Relaxed surfaces of TiV5 (C2/m)

Miller indices refer to the conventional cell with roughly a = 9.0 Å, b = 4.2 Å, c = 5.2 Å, beta = 125.3°. A slab's termination, or an adsorbate's site, needn't be the most stable one. Unless it was free, the lattice is the bulk crystal's, which may come from another functional.

A (20-1) slab (4 Ti and 20 V atoms), relaxed in PBEsol with the first 12 atoms held:
24
Lattice="4.16 0 0 2.08 4.5256 0 0 0 29.8159" pbc="T T F"
V 2.08 1.303 11.664
Ti 4.16 2.913 11.657
V 2.08 4.523 11.65
V 2.08 2.864 13.749
V 4.16 1.378 13.807
V 4.16 4.418 13.866
V 2.08 1.453 15.95
V 4.16 2.759 15.964
Ti 2.08 4.369 15.957
V 4.16 4.32 18.049
V 2.08 2.834 18.107
V 4.16 1.349 18.166
Ti 2.08 1.456 7.321
V 4.16 3.062 7.579
V 2.08 4.341 7.563
V 4.16 1.409 9.45
V 4.16 4.483 9.51
V 2.08 2.927 9.556
Ti 2.08 1.304 20.269
V 4.16 2.887 20.251
V 2.08 4.266 20.253
V 4.16 1.301 22.218
V 2.08 2.896 22.312
V 4.16 4.243 22.316

A (010) slab (5 Ti and 25 V atoms), relaxed in PBEsol:
30
Lattice="5.2831 0 0 -0.0245 7.367 0 0 0 23.02" pbc="T T F"
Ti 0 0 7.283
V 2.642 0 7.547
V 1.66 2.419 7.45
V 4.356 2.551 7.507
V 0.903 4.816 7.507
V 3.599 4.948 7.45
V 3.545 1.191 9.413
V 0.901 1.27 9.374
V -0.012 3.684 9.443
V 4.358 6.097 9.374
V 1.713 6.176 9.413
Ti 2.629 3.684 9.459
Ti 0 0 11.51
V 2.642 0 11.51
V 1.687 2.362 11.51
V 4.361 2.499 11.51
V 0.897 4.868 11.51
V 3.571 5.006 11.51
V 3.545 1.191 13.607
V 0.901 1.27 13.646
V -0.012 3.684 13.577
Ti 2.629 3.684 13.561
V 4.358 6.097 13.646
V 1.713 6.176 13.607
V 2.642 0 15.473
V 4.356 2.551 15.513
V 0.903 4.816 15.513
V 1.66 2.419 15.57
V 3.599 4.948 15.57
Ti 0 0 15.737

A (11-2) slab (5 Ti and 25 V atoms), relaxed in PBEsol:
30
Lattice="4.9937 0 0 1.2793 7.6015 0 0 0 23.3809" pbc="T T F"
Ti 0.059 0.037 7.358
V 3.137 3.841 7.543
V 1.003 5.043 7.536
V 2.692 1.366 7.616
V 0.496 2.686 7.619
V 3.723 6.316 7.617
V 1.418 0.695 9.502
V 4.144 1.915 9.5
V 2.265 5.792 9.535
V 5.003 7.069 9.539
V 1.889 3.218 9.622
Ti 4.558 4.478 9.593
V 3.698 6.349 11.585
V 0.169 0.067 11.657
Ti 2.808 1.355 11.69
V 0.452 2.642 11.724
V 0.95 5.156 11.69
V 3.197 3.962 11.796
V 1.892 3.243 13.842
V 4.63 4.519 13.846
Ti 2.336 5.834 13.788
V 5.005 7.093 13.759
V 1.471 0.795 13.881
V 4.197 2.014 13.878
V 0.125 0.024 15.762
V 2.923 1.344 15.765
V 3.171 3.995 15.764
V 0.898 5.268 15.845
V 3.757 6.47 15.838
Ti 0.563 2.672 16.023

A (310) slab (5 Ti and 25 V atoms), relaxed in PBEsol:
30
Lattice="5.2831 0 0 2.6293 7.2461 0 0 0 23.2938" pbc="T T F"
Ti 5.3 3.497 7.391
V 1.737 1.137 7.541
V 6.282 5.999 7.509
V 4.382 0.98 7.576
V 2.625 3.509 7.601
V 3.574 5.967 7.602
V 0.918 2.291 9.543
V 3.582 2.332 9.465
V 1.743 4.732 9.471
V 4.384 4.691 9.527
V 2.651 7.124 9.561
Ti 5.293 7.146 9.577
V 4.385 1.126 11.595
Ti 2.654 3.501 11.647
V 5.295 3.501 11.647
V 3.598 5.945 11.579
V 1.71 1.058 11.715
V 6.206 5.876 11.699
Ti 2.644 7.103 13.717
V 5.286 7.124 13.733
V 0.923 2.311 13.767
V 3.565 2.27 13.822
V 1.726 4.67 13.828
V 4.39 4.711 13.751
V 1.733 1.035 15.692
V 2.682 3.493 15.692
V 6.209 6.022 15.718
V 4.309 1.004 15.784
V 3.571 5.866 15.753
Ti 5.29 3.505 15.902

A (21-1) slab (7 Ti and 35 V atoms), relaxed in PBEsol:
42
Lattice="6.7243 0 0 -2.5928 8.0534 0 0 0 23.7511" pbc="T T F"
Ti 0.881 4.652 7.366
V 2.085 0.562 7.577
V -0.381 1.984 7.573
V 3.577 3.431 7.563
V -1.823 5.999 7.596
V 2.311 7.238 7.563
V 0.269 6.694 8.844
Ti 4.209 1.294 8.85
V 1.559 2.625 8.876
V -1.13 3.944 8.851
V 2.901 5.318 8.866
V -2.441 8.037 8.878
V 3.608 3.363 10.341
V 0.867 4.691 10.323
V 2.2 0.566 10.356
V -0.484 1.98 10.359
Ti -1.768 5.991 10.404
V 2.297 7.3 10.373
V 4.226 1.341 11.827
V 0.26 0.058 11.881
Ti 1.577 2.641 11.876
V -1.072 3.94 11.924
V 2.894 5.223 11.87
V 0.281 6.667 11.876
Ti 2.329 7.344 13.347
V 2.287 0.59 13.428
V -0.453 1.918 13.41
V 3.638 3.301 13.392
V 0.954 4.715 13.395
V -1.735 6.034 13.378
V 4.284 1.337 14.9
V 1.595 2.657 14.875
Ti -1.055 3.987 14.901
V 3.002 5.297 14.873
V 0.293 6.641 14.907
V -2.34 8.016 14.886
V -0.423 1.851 16.188
V 3.536 3.297 16.178
V 1.069 4.719 16.174
V -1.75 6.096 16.188
V 2.384 7.335 16.155
Ti 2.273 0.629 16.386

A (001) slab (4 Ti and 20 V atoms), relaxed in PBEsol with the first 12 atoms held:
24
Lattice="4.16 0 0 -2.08 4.5399 0 0 0 31.1286" pbc="T T F"
Ti 0 3.088 11.636
V 0 0.513 12.354
V 2.08 2.579 13.164
V 2.08 0.092 13.78
V 0 2.146 14.396
V 2.08 4.211 15.206
Ti 2.08 1.636 15.923
V 0 3.602 16.64
V 0 1.127 17.45
V 2.08 3.181 18.066
V 2.08 0.694 18.682
V 0 2.76 19.492
Ti 0 0.2 7.462
V 2.08 2.072 8.269
V 0 4.1 8.827
V 0 1.55 9.515
V 2.08 3.641 10.079
V 2.08 1.13 10.914
Ti 0 0.158 20.194
V 2.08 2.136 20.993
V 0 4.203 21.674
V 0 1.666 22.348
V 2.08 3.601 22.889
V 2.08 0.982 23.478

A (101) slab (7 Ti and 35 V atoms), relaxed in PBEsol:
42
Lattice="4.16 0 0 0 12.901 0 0 0 23.9531" pbc="T T F"
Ti 0 4.366 7.45
V 0 0.069 7.594
V 2.08 2.254 7.641
V 2.08 10.712 7.644
V 2.08 6.53 7.669
V 0 8.636 7.675
V 2.08 8.665 8.924
V 0 10.847 8.94
Ti 2.08 0.048 8.963
V 0 2.202 8.951
V 2.08 4.37 8.951
V 0 6.499 8.951
V 2.08 2.233 10.429
V 0 4.379 10.36
V 2.08 6.567 10.444
V 0 0.078 10.479
Ti 0 8.665 10.488
V 2.08 10.779 10.48
V 2.08 0.089 11.884
V 0 2.318 11.948
Ti 2.08 4.392 11.977
V 0 6.466 12.005
V 0 10.842 11.977
V 2.08 8.694 12.069
Ti 0 0.118 13.465
V 2.08 2.217 13.509
V 2.08 6.551 13.524
V 0 8.706 13.474
V 2.08 10.905 13.474
V 0 4.405 13.593
V 2.08 0.119 15.029
V 0 2.285 15.002
V 2.08 4.414 15.002
V 0 6.582 15.002
Ti 2.08 8.735 14.99
V 0 10.838 15.014
V 0 0.148 16.278
V 2.08 2.254 16.284
V 2.08 6.53 16.312
V 2.08 10.973 16.309
V 0 8.715 16.359
Ti 0 4.417 16.503

A (201) slab (10 Ti and 50 V atoms), relaxed in PBEsol:
60
Lattice="8.32 0 0 2.08 8.75 0 0 0 25.8202" pbc="T T F"
V 8.264 2.122 7.709
V 1.946 0.108 7.998
V 6.307 0.086 8.007
V 2.059 6.844 8.312
V 6.214 6.956 8.342
Ti 8.285 4.746 8.398
Ti 4.141 4.765 8.395
V 1.996 2.643 8.796
V 6.265 2.641 8.83
V 4.137 0.481 9.124
V 8.301 0.525 9.328
V 4.144 7.158 9.626
V 8.303 7.161 9.634
V 2.075 5.058 9.91
V 6.209 5.072 9.927
V 4.151 2.95 10.254
V 8.305 2.957 10.309
Ti 2.126 0.83 10.706
Ti 6.165 0.817 10.727
V 2.068 7.487 11.08
V 6.22 7.475 11.065
V 4.155 5.312 11.266
V 8.317 5.329 11.311
V 2.082 3.265 11.72
V 6.229 3.246 11.757
V 4.141 1.125 12.287
V 8.321 1.132 12.282
V 4.163 7.687 12.653
V 8.311 7.67 12.653
Ti 2.099 5.631 12.904
Ti 6.221 5.622 12.916
V 4.157 3.565 13.167
V 8.329 3.583 13.167
V 2.099 1.378 13.534
V 6.239 1.371 13.538
V 2.091 8.007 14.064
V 6.238 7.988 14.101
V 8.323 5.924 14.509
V 4.165 5.941 14.555
V 6.252 3.766 14.741
V 2.1 3.778 14.755
Ti 4.114 1.673 15.115
Ti 8.395 1.686 15.093
V 8.335 8.296 15.511
V 4.169 8.303 15.566
V 2.111 6.181 15.893
V 6.245 6.195 15.91
V 4.176 4.094 16.194
V 8.337 4.092 16.187
V 6.259 1.978 16.492
V 2.103 2.022 16.696
V 2.055 8.611 16.99
V 6.324 8.61 17.024
Ti 4.179 6.488 17.425
Ti 8.355 6.506 17.422
V 2.106 4.296 17.479
V 6.26 4.409 17.508
V 4.294 2.395 17.822
V 8.253 2.417 17.813
V 6.296 0.381 18.111

A (11-1) slab (10 Ti and 50 V atoms), relaxed in PBEsol:
60
Lattice="4.9807 0 0 0.9093 9.946 0 0 0 31.0418" pbc="T T F"
V 3.62 1.747 7.723
V 3.604 9.245 8.132
V 2.964 4.319 8.175
V 1.516 2.31 8.577
V 2.091 7.243 8.616
Ti 0.567 5.063 8.883
Ti 1.102 9.945 8.893
V 4.175 2.802 9.63
V 4.687 7.773 9.618
V 2.829 0.605 10.06
V 3.184 5.606 10.053
V 1.871 3.514 10.628
V 2.38 8.459 10.6
V 1.048 6.297 11.108
V 0.627 1.296 11.212
V 4.636 4.144 11.698
V 5.136 9.119 11.724
Ti 3.249 1.911 12.295
Ti 3.712 6.886 12.272
V 2.319 4.647 12.814
V 2.818 9.627 12.811
V 0.906 2.512 13.305
V 1.386 7.506 13.294
V 4.652 0.361 13.877
V 5.099 5.351 13.883
V 3.83 3.188 14.479
V 4.303 8.152 14.47
V 2.885 6.017 14.931
V 2.413 1.051 14.975
Ti 1.506 3.798 15.521
Ti 1.961 8.771 15.521
V 5.108 1.578 16.111
V 0.6 6.544 16.067
V 4.163 4.407 16.563
V 4.599 9.389 16.571
V 2.894 2.244 17.159
V 3.342 7.234 17.165
V 1.627 0.089 17.748
V 2.107 5.083 17.737
V 0.693 2.948 18.227
V 1.103 7.915 18.231
Ti 4.745 5.684 18.747
Ti 4.281 0.709 18.77
V 3.358 3.451 19.344
V 3.767 8.422 19.318
V 2.385 6.299 19.83
V 1.964 1.298 19.934
V 1.141 4.081 20.414
V 1.542 9.082 20.441
V 4.809 1.989 20.988
V 5.165 6.99 20.981
V 3.818 4.793 21.411
V 4.216 9.768 21.424
Ti 2.82 7.596 22.149
Ti 2.446 2.532 22.159
V 0.922 0.352 22.426
V 1.496 5.285 22.464
V 5.029 3.277 22.867
V 5.299 8.296 22.909
V 4.374 5.849 23.318

A (110) slab (4 Ti and 20 V atoms), relaxed in PBEsol:
24
Lattice="4.9807 0 0 2.1919 4.487 0 0 0 28.034" pbc="T T F"
V 4.158 0.608 7.588
V 3.193 3.15 7.605
Ti 1.667 1.096 8.493
V 5.249 3.335 8.774
V 3.956 1.445 9.737
V 2.534 3.685 9.79
V 1.184 1.812 11.034
V 4.823 4.14 11.044
Ti 3.51 2.173 12.214
V 7.1 4.413 12.179
V 2.119 0.243 13.408
V 5.849 2.515 13.368
V 4.376 0.669 14.626
V 2.838 2.884 14.666
Ti 5.176 3.226 15.82
V 1.586 0.986 15.855
V 3.863 1.259 16.99
V 2.521 3.587 17
V 1.171 1.713 18.244
V 4.73 3.954 18.297
V 3.438 2.064 19.26
Ti 7.02 4.303 19.541
V 2.337 0.304 20.446
V 5.494 2.249 20.428

A (31-1) slab (10 Ti and 50 V atoms), relaxed in PBEsol:
60
Lattice="4.9807 0 0 -2.1032 13.2831 0 0 0 26.9362" pbc="T T F"
V 3.22 1.9 7.695
V 0.409 12.24 8.047
V 1.346 5.459 8.063
V 0.674 2.797 8.394
V -0.35 9.511 8.414
Ti 3.782 6.621 8.518
Ti 2.774 13.257 8.487
V 1.939 10.461 8.946
V 3.017 3.794 9.022
V 1.169 7.517 9.335
V 2.224 0.899 9.439
V -0.737 11.371 9.813
V 0.27 4.761 9.863
V 4.396 1.898 10.195
V 3.369 8.54 10.164
V 2.523 5.718 10.562
V 1.513 12.327 10.596
Ti 0.665 9.489 10.975
Ti 1.703 2.879 11.128
V 0.893 0.055 11.4
V -0.176 6.72 11.369
V 4.042 3.826 11.838
V 2.977 10.445 11.796
V 2.076 7.646 12.233
V 3.155 1.009 12.299
V 1.148 4.855 12.715
V 0.093 11.475 12.696
V 0.375 1.943 13.147
V -0.685 8.566 13.091
Ti 3.474 5.761 13.468
Ti 2.423 12.403 13.468
V 2.653 2.957 13.846
V 1.594 9.58 13.789
V 1.875 0.048 14.24
V 0.82 6.668 14.221
V -1.187 10.514 14.637
V -0.108 3.877 14.704
V 3.972 1.078 15.14
V 2.907 7.697 15.098
V 1.076 11.468 15.536
V 2.144 4.803 15.568
Ti 0.266 8.643 15.808
Ti 1.303 2.034 15.961
V -1.648 12.479 16.34
V -0.554 5.805 16.374
V 2.553 9.625 16.741
V 3.58 2.983 16.772
V 2.705 0.152 17.123
V 1.698 6.762 17.074
V -0.256 10.623 17.497
V 0.799 4.006 17.601
V -1.048 7.729 17.915
V 0.029 1.062 17.99
Ti 3.167 4.902 18.418
Ti 2.071 11.549 18.449
V 2.318 2.012 18.523
V 1.294 8.726 18.542
V 0.622 6.064 18.873
V -0.544 12.566 18.889
V -1.252 9.623 19.241

A (31-2) slab (5 Ti and 25 V atoms), relaxed in PBEsol:
30
Lattice="4.9807 0 0 -1.2826 7.6094 0 0 0 24.6082" pbc="T T F"
V 4.265 2.627 7.628
V 1.312 6.321 7.628
Ti -1.089 7.507 7.957
V 1.873 3.679 8.167
V 2.843 0.904 8.743
V -0.241 4.759 8.76
V 0.582 2.003 9.489
V 2.445 5.81 9.502
V 0.2 6.873 10.078
Ti 3.288 3.065 10.158
V 4.2 0.348 10.834
V 0.986 4.089 10.89
V 3.861 5.202 11.648
V 1.915 1.332 11.653
V -0.343 2.432 12.304
Ti 1.506 6.237 12.304
V 2.38 3.533 12.955
V -0.848 7.272 12.961
V 3.309 0.776 13.718
V 0.095 4.516 13.774
Ti 1.007 1.8 14.45
V 2.813 5.601 14.531
V 3.713 2.861 15.119
V 0.568 6.664 15.106
V 4.536 0.106 15.849
V 1.453 3.961 15.866
V 2.422 1.185 16.441
Ti 4.101 4.967 16.652
V 0.03 2.238 16.981
V 1.701 6.153 16.98

A (111) slab (10 Ti and 50 V atoms), relaxed in PBEsol:
60
Lattice="7.7084 0 0 -2.6308 8.6004 0 0 0 26.9496" pbc="T T F"
V 4.831 6.314 7.615
V 2.284 6.598 7.643
V -0.294 6.442 7.655
Ti 6.656 0.033 8.521
Ti 1.481 4.316 8.534
V 4.096 4.487 8.582
V -1.049 8.495 8.622
V -1.137 4.467 8.702
V 1.373 8.567 8.707
V 3.325 2.297 9.839
V 0.739 2.122 9.9
V 5.904 2.225 9.904
V 0.602 6.466 9.874
V 3.152 6.514 9.855
V -1.967 6.577 9.871
V 5.004 0.108 10.927
Ti 2.411 0.081 11.048
V 7.482 0.097 11.026
V -0.151 4.338 10.955
V 2.318 4.351 11.04
Ti 4.935 4.372 11.05
V 1.511 2.227 12.235
V 4.063 2.192 12.25
V 6.667 2.281 12.227
V 1.477 6.584 12.25
V -1.118 6.494 12.328
V 4.034 6.537 12.258
V 0.678 0.079 13.4
V 3.228 4.392 13.378
V 3.138 0.113 13.55
Ti 5.762 0.096 13.475
Ti 0.592 4.396 13.475
V 5.664 4.401 13.572
V 2.303 2.298 14.621
V -0.292 2.208 14.7
V 4.859 2.256 14.692
V 2.226 6.511 14.723
V -0.326 6.566 14.714
V 4.83 6.601 14.7
Ti 1.404 0.111 15.901
V 4.042 0.095 15.924
V -1.133 4.442 15.91
Ti 3.958 4.421 15.9
V 6.52 0.084 16.022
V 1.336 4.454 15.995
V 2.989 6.568 17.046
V 0.445 6.671 17.05
V 3.152 2.215 17.079
V 0.583 2.327 17.075
V 5.741 2.279 17.095
V 5.568 6.496 17.11
V 7.52 0.225 18.243
V 2.322 4.325 18.248
V 2.234 0.298 18.327
Ti 4.868 0.159 18.429
V 4.797 4.305 18.368
Ti -0.296 4.476 18.416
V 6.609 2.195 19.306
V 1.479 2.35 19.294
V 4.062 2.479 19.334
